Relaxed structures from a DFT study of the 90° Shockley partial in C (Fd-3m)

They can include metastable forms and reference structures, such as a clean host or a free molecule. Learned potentials proposed many of the starting structures, and made any amorphous part.

A clean dipole's atoms and cell (C288), relaxed in r2SCAN:
288
Lattice="12.424 -12.4008 -0.0842 13.7502 12.4008 -0.1203 0 0 5.0343" pbc="T T T"
C 21.623 4.351 -0.158
C 13.87 -10.557 -0.054
C 10.919 -10.08 -0.065
C 10.849 -8.527 -0.067
C 15.206 -8.475 -0.078
C 12.299 -7.993 -0.077
C 16.621 -7.935 -0.093
C 16.609 -6.417 -0.113
C 19.507 -2.467 -0.141
C 18.541 1.748 -0.136
C 20.127 2.239 -0.095
C 20.133 3.822 -0.123
C 17.19 5.938 -0.133
C 9.942 6.431 -0.081
C 14.262 6.44 -0.117
C 18.664 6.465 -0.136
C 9.937 7.94 -0.06
C 14.243 7.984 -0.108
C 11.356 8.465 -0.086
C 15.683 8.515 -0.109
C 11.311 9.997 -0.087
C 15.613 10.062 -0.096
C 12.698 10.547 -0.098
C 7.862 -6.457 -0.049
C 4.898 -4.354 -0.01
C 6.375 -3.798 -0.026
C 6.343 -2.194 -0.016
C 20.887 -1.938 -0.038
C 3.294 -1.793 0.036
C 1.619 0.275 0.05
C 2.847 2.385 0.032
C 3.109 -0.227 0.087
C 5.671 1.97 0.052
C 20.551 -0.451 0.26
C 5.92 0.472 0.3
C 19.046 -0.438 0.935
C 7.486 0.468 0.865
C 18.763 -6.414 1.112
C 15.892 -5.908 1.146
C 11.559 -4.375 1.15
C 15.911 -4.381 1.133
C 20.212 -4.439 1.113
C 21.644 -3.954 1.126
C 13.035 -3.86 1.14
C 17.355 -3.888 1.119
C 17.403 -2.365 1.112
C 8.65 -2.258 1.126
C 13.098 -2.316 1.124
C 18.835 -1.92 1.092
C 23 -1.891 1.085
C 10.188 -1.775 1.117
C 14.578 -1.801 1.117
C 14.694 -0.257 1.108
C 22.842 -0.315 1.05
C 10.333 -0.233 1.069
C 25.621 0.249 1.062
C 11.828 0.268 1.094
C 16.181 0.251 1.098
C 11.956 1.812 1.112
C 16.321 1.795 1.112
C 7.715 1.961 1.096
C 13.431 2.322 1.117
C 17.84 2.296 1.109
C 22.458 2.294 1.104
C 9.145 2.391 1.116
C 9.192 3.918 1.146
C 13.498 3.865 1.129
C 17.898 3.852 1.117
C 10.634 4.397 1.147
C 14.969 4.381 1.127
C 19.394 4.359 1.123
C 14.99 5.928 1.136
C 19.4 5.942 1.118
C 16.453 6.452 1.133
C 16.432 8.008 1.143
C 11.69 -10.586 1.195
C 13.115 -10.046 1.197
C 8.643 -8.55 1.213
C 13.042 -8.5 1.184
C 10.101 -8.01 1.195
C 14.473 -7.969 1.176
C 10.077 -6.448 1.182
C 14.453 -6.43 1.159
C 7.122 -5.927 1.218
C 11.544 -5.927 1.167
C 7.121 -4.33 1.214
C 8.613 -3.826 1.163
C 21.628 -2.448 1.164
C 21.007 1.729 1.177
C 6.34 4.487 1.193
C 10.655 5.92 1.165
C 12.095 6.428 1.153
C 7.784 6.458 1.187
C 12.082 7.957 1.161
C 13.506 8.492 1.155
C 13.443 10.037 1.16
C 14.855 10.574 1.164
C 4.141 -3.85 1.26
C 4.075 -2.294 1.283
C 5.535 -1.708 1.297
C 0.939 -0.258 1.289
C 21.391 0.182 1.307
C 3.584 1.88 1.302
C 4.956 2.456 1.296
C 4.918 3.971 1.253
C 3.777 0.315 1.374
C 5.288 -0.146 1.469
C 8.132 -0.151 2.216
C 16.892 -0.279 2.331
C 24.981 -0.285 2.322
C 18.444 0.203 2.289
C 23.532 0.193 2.29
C 9.652 0.301 2.302
C 18.579 1.749 2.339
C 15.206 -8.474 2.439
C 12.3 -7.99 2.442
C 16.623 -7.933 2.425
C 12.276 -6.441 2.427
C 16.611 -6.412 2.405
C 9.336 -5.93 2.442
C 13.73 -5.918 2.416
C 18.051 -5.907 2.379
C 9.345 -4.358 2.423
C 13.749 -4.375 2.4
C 18.066 -4.392 2.377
C 10.836 -3.855 2.406
C 15.208 -3.86 2.39
C 19.512 -3.915 2.375
C 19.543 -2.386 2.383
C 10.895 -2.306 2.382
C 15.271 -2.319 2.377
C 12.396 -1.797 2.378
C 16.738 -1.821 2.365
C 7.929 -1.703 2.376
C 12.515 -0.253 2.361
C 14.003 0.261 2.364
C 9.809 1.848 2.362
C 14.126 1.805 2.373
C 23.246 1.763 2.351
C 20.135 2.237 2.391
C 11.268 2.333 2.375
C 15.62 2.319 2.372
C 7.047 2.506 2.409
C 20.138 3.823 2.375
C 11.333 3.874 2.396
C 15.686 3.865 2.381
C 7.055 3.99 2.429
C 8.492 4.444 2.418
C 12.789 4.38 2.394
C 17.174 4.376 2.379
C 21.623 4.355 2.356
C 8.502 5.949 2.435
C 12.813 5.918 2.405
C 17.189 5.938 2.386
C 9.94 6.433 2.434
C 14.262 6.44 2.401
C 18.664 6.465 2.382
C 14.242 7.984 2.409
C 11.358 8.461 2.422
C 15.683 8.515 2.408
C 11.312 9.982 2.421
C 15.612 10.063 2.421
C 12.703 10.544 2.419
C 13.867 -10.557 2.462
C 10.93 -10.071 2.464
C 10.853 -8.523 2.453
C 7.862 -6.456 2.47
C 4.898 -4.354 2.508
C 6.375 -3.798 2.491
C 6.344 -2.194 2.501
C 20.983 -1.929 2.465
C 2.846 2.385 2.548
C 9.935 7.945 2.454
C 3.293 -1.792 2.553
C 3.106 -0.227 2.603
C 1.611 0.275 2.566
C 5.671 1.97 2.569
C 21.303 -0.449 2.761
C 5.921 0.472 2.817
C 22.794 -0.445 3.433
C 7.486 0.468 3.382
C 18.763 -6.417 3.628
C 15.914 -4.375 3.649
C 20.211 -4.448 3.628
C 17.363 -3.876 3.636
C 8.65 -2.258 3.643
C 13.097 -2.316 3.64
C 17.417 -2.342 3.628
C 18.865 -1.869 3.627
C 23.026 -1.941 3.6
C 10.188 -1.775 3.634
C 14.577 -1.802 3.633
C 14.697 -0.258 3.615
C 18.997 -0.309 3.591
C 10.333 -0.233 3.587
C 25.63 0.249 3.592
C 11.828 0.268 3.612
C 16.19 0.25 3.603
C 11.955 1.812 3.63
C 16.328 1.792 3.622
C 7.715 1.961 3.613
C 22.409 2.221 3.617
C 13.43 2.322 3.634
C 17.856 2.286 3.621
C 9.145 2.391 3.633
C 17.904 3.846 3.631
C 13.498 3.865 3.646
C 19.399 4.349 3.639
C 14.969 4.381 3.644
C 19.402 5.939 3.635
C 11.699 -10.583 3.716
C 13.119 -10.044 3.717
C 8.611 -8.58 3.728
C 13.045 -8.499 3.702
C 10.09 -8.027 3.712
C 14.475 -7.968 3.693
C 10.07 -6.455 3.7
C 14.454 -6.428 3.676
C 7.123 -5.927 3.736
C 11.541 -5.931 3.684
C 15.895 -5.905 3.663
C 11.558 -4.377 3.667
C 7.121 -4.33 3.731
C 21.639 -3.964 3.655
C 13.034 -3.861 3.657
C 8.613 -3.826 3.681
C 21.63 -2.468 3.696
C 20.785 1.705 3.689
C 9.192 3.919 3.663
C 10.634 4.398 3.663
C 6.34 4.486 3.709
C 10.655 5.921 3.681
C 14.99 5.929 3.653
C 12.094 6.431 3.671
C 7.783 6.453 3.7
C 16.453 6.453 3.65
C 12.081 7.962 3.679
C 16.432 8.009 3.66
C 13.506 8.493 3.673
C 13.442 10.035 3.678
C 14.855 10.574 3.683
C 4.141 -3.85 3.778
C 4.074 -2.294 3.8
C 5.535 -1.707 3.814
C 0.942 -0.258 3.818
C 20.448 0.165 3.822
C 3.584 1.88 3.819
C 4.956 2.455 3.812
C 4.918 3.97 3.77
C 3.776 0.315 3.891
C 5.288 -0.146 3.985
C 8.132 -0.151 4.733
C 24.931 -0.292 4.824
C 18.3 0.198 4.834
C 23.381 0.2 4.786
C 9.651 0.301 4.819
C 23.213 1.762 4.846
C 12.275 -6.443 4.944
C 13.729 -5.919 4.932
C 18.044 -5.915 4.896
C 9.345 -4.358 4.94
C 13.748 -4.376 4.917
C 18.057 -4.41 4.893
C 19.495 -3.952 4.884
C 10.837 -3.855 4.923
C 15.208 -3.861 4.907
C 10.895 -2.306 4.899
C 15.269 -2.321 4.893
C 12.397 -1.797 4.895
C 16.729 -1.821 4.884
C 7.929 -1.703 4.893
C 12.518 -0.253 4.877
C 16.843 -0.273 4.866
C 14.01 0.261 4.88
C 9.809 1.848 4.879
C 14.129 1.805 4.889
C 11.268 2.334 4.892
C 15.623 2.317 4.887
C 7.047 2.506 4.927
C 11.333 3.874 4.913
C 15.687 3.864 4.897
C 7.054 3.991 4.946
C 8.492 4.445 4.936
C 12.789 4.38 4.91
C 17.175 4.374 4.895
C 12.813 5.918 4.922
C 9.336 -5.931 4.959
C 8.502 5.951 4.953
